Relaxed crystal structures

TlFe(SeO4)2 (P-3), relaxed in r2SCAN:
{"group": "P-3", "cell": {"a": 5.02, "c": 8.455}, "sites": [["Tl", "1a", 0, 0, 0], ["Fe", "1b", 0, 0, 0.5], ["Se", "2d", "1/3", "2/3", 0.2949], ["O", "2d", "1/3", "2/3", 0.103], ["O", "6g", 0.2967, 0.3381, 0.359]]}

TlFeO2 (I-42d), relaxed in r2SCAN:
{"group": "I-42d", "cell": {"a": 5.638, "c": 8.25}, "sites": [["Fe", "4a", 0, 0, 0], ["Tl", "4b", 0, 0, 0.5], ["O", "8d", 0.1115, 0.25, 0.125]]}

TlFeO3 (P63/mmc), relaxed in r2SCAN:
{"group": "P6_3/mmc", "cell": {"a": 3.402, "c": 12.471}, "sites": [["Tl", "2a", 0, 0, 0], ["Fe", "2c", "1/3", "2/3", 0.25], ["O", "2b", 0, 0, 0.25], ["O", "4f", "1/3", "2/3", 0.091]]}

TlFeO2 (I-42d), relaxed in HSE06:
{"group": "I-42d", "cell": {"a": 5.664, "c": 8.343}, "sites": [["Fe", "4a", 0, 0, 0], ["Tl", "4b", 0, 0, 0.5], ["O", "8d", 0.1092, 0.25, 0.125]]}

TlFeO2 (R3), relaxed in r2SCAN:
{"group": "R3", "cell": {"a": 9.422, "c": 8.444}, "sites": [["Fe", "9b", 0.2135, 0.0174, 0], ["O", "9b", 0.8058, 0.9835, 0.032], ["O", "9b", 0.3767, 0.0327, 0.1367], ["Tl", "9b", 0.2677, 0.4221, 0.2545]]}

NaTl2Fe3O6 (P1), relaxed in r2SCAN:
{"group": "P1", "cell": {"a": 5.885, "b": 6.032, "c": 6.117, "alpha": 102.87, "beta": 100.4, "gamma": 95.45}, "sites": [["Fe", "1a", 0.219, 0.799, 0.982], ["Fe", "1a", 0.9547, 0.2098, 0.7893], ["Fe", "1a", 0.7877, 0.9925, 0.2023], ["O", "1a", 0.7921, 0.2056, 0.0223], ["O", "1a", 0.0712, 0.8777, 0.2237], ["O", "1a", 0.2007, 0.0305, 0.8137], ["O", "1a", 0.5297, 0.7691, 0.0822], ["O", "1a", 0.1001, 0.5023, 0.8105], ["O", "1a", 0.75, 0.1277, 0.5015], ["Na", "1a", 0.4712, 0.3731, 0.9031], ["Tl", "1a", 0.8646, 0.5435, 0.4119], ["Tl", "1a", 0.4183, 0.8259, 0.5313]]}

Na2TlFe3O6 (P1), relaxed in r2SCAN:
{"group": "P1", "cell": {"a": 5.792, "b": 5.942, "c": 5.805, "alpha": 103.89, "beta": 94.16, "gamma": 97.59}, "sites": [["Fe", "1a", 0.225, 0.795, 0.982], ["Fe", "1a", 0.9825, 0.2206, 0.8113], ["Fe", "1a", 0.7909, 0.0029, 0.2382], ["O", "1a", 0.8266, 0.2595, 0.0939], ["O", "1a", 0.0458, 0.8452, 0.2357], ["O", "1a", 0.2109, 0.0338, 0.8279], ["O", "1a", 0.5234, 0.7864, 0.1139], ["O", "1a", 0.142, 0.5004, 0.7717], ["O", "1a", 0.7441, 0.1279, 0.5582], ["Na", "1a", 0.5072, 0.3767, 0.9062], ["Tl", "1a", 0.8098, 0.5669, 0.4674], ["Na", "1a", 0.3777, 0.8931, 0.4974]]}

K2TlFe3O6 (P1), relaxed in r2SCAN:
{"group": "P1", "cell": {"a": 6.148, "b": 6.087, "c": 5.92, "alpha": 101.53, "beta": 96.81, "gamma": 101.32}, "sites": [["Fe", "1a", 0.2135, 0.8039, 0.9826], ["Fe", "1a", 1.0012, 0.2223, 0.8071], ["Fe", "1a", 0.8019, 0.9924, 0.2257], ["O", "1a", 0.8724, 0.2491, 0.088], ["O", "1a", 0.0222, 0.8197, 0.2027], ["O", "1a", 0.2027, 0.0394, 0.8301], ["O", "1a", 0.5126, 0.8209, 0.0984], ["O", "1a", 0.1347, 0.5163, 0.7655], ["O", "1a", 0.7859, 0.1098, 0.5397], ["K", "1a", 0.5435, 0.4024, 0.8785], ["Tl", "1a", 0.8325, 0.5343, 0.4331], ["K", "1a", 0.3965, 0.8234, 0.5184]]}

TlFe(SO4)2 (P-3), relaxed in r2SCAN:
{"group": "P-3", "cell": {"a": 4.866, "c": 8.314}, "sites": [["Tl", "1a", 0, 0, 0], ["Fe", "1b", 0, 0, 0.5], ["S", "2d", "1/3", "2/3", 0.2969], ["O", "2d", "1/3", "2/3", 0.1218], ["O", "6g", 0.2902, 0.36, 0.3574]]}

K2TlFe3O6 (C2), relaxed in r2SCAN:
{"group": "C2", "cell": {"a": 10.073, "b": 5.793, "c": 6.588, "beta": 90.16}, "sites": [["K", "4c", 0.1736, 0, 0.6694], ["Tl", "2a", 0, 0.4813, 0], ["Fe", "2b", 0, 0.3723, 0.5], ["Fe", "4c", 0.2258, 0.05, 0.1688], ["O", "4c", 0.082, 0.1755, 0.3087], ["O", "4c", 0.14, 0.5212, 0.6318], ["O", "4c", 0.2221, 0.7745, 0.0237]]}

K2TlFe3O6 (C2/m), relaxed in r2SCAN:
{"group": "C2/m", "cell": {"a": 5.403, "b": 9.358, "c": 6.354, "beta": 106.49}, "sites": [["Fe", "2b", 0, 0.5, 0], ["Fe", "4g", 0, 0.1669, 0], ["Tl", "2c", 0, 0, 0.5], ["K", "4h", 0, 0.3334, 0.5], ["O", "4i", 0.2266, 0, 0.1675], ["O", "8j", 0.2213, 0.3329, 0.1694]]}

TlFeO2 (R-3m), relaxed in r2SCAN:
{"group": "R-3m", "cell": {"a": 3.11, "c": 19.194}, "sites": [["Tl", "3a", 0, 0, 0], ["Fe", "3b", 0, 0, 0.5], ["O", "6c", 0, 0, 0.2194]]}
